Relaxed crystal structures

Y3SnTe2 (C2/c), relaxed in r2SCAN:
{"group": "C2/c", "cell": {"a": 7.614, "b": 13.147, "c": 7.597, "beta": 109.6}, "sites": [["Y", "4c", 0.25, 0.25, 0], ["Y", "8f", 0.2344, 0.0784, 0.4975], ["Sn", "4e", 0, 0.9127, 0.25], ["Te", "4e", 0, 0.2543, 0.25], ["Te", "4e", 0, 0.5823, 0.25]]}

Dy3SiS2 (Immm), relaxed in r2SCAN:
{"group": "Immm", "cell": {"a": 3.997, "b": 5.617, "c": 11.95}, "sites": [["Dy", "2a", 0, 0, 0], ["Dy", "4i", 0, 0, 0.3354], ["Si", "2d", 0.5, 0, 0.5], ["S", "4j", 0.5, 0, 0.1669]]}

Y3SnSe2 (C2/m), relaxed in r2SCAN:
{"group": "C2/m", "cell": {"a": 7.287, "b": 12.62, "c": 7.264, "beta": 109.51}, "sites": [["Y", "4i", 0.2479, 0, 0.7489], ["Y", "8j", 0.2502, 0.3341, 0.7481], ["Sn", "4g", 0, 0.333, 0], ["Se", "2a", 0, 0, 0], ["Se", "2d", 0, 0.5, 0.5], ["Se", "4h", 0, 0.1664, 0.5]]}
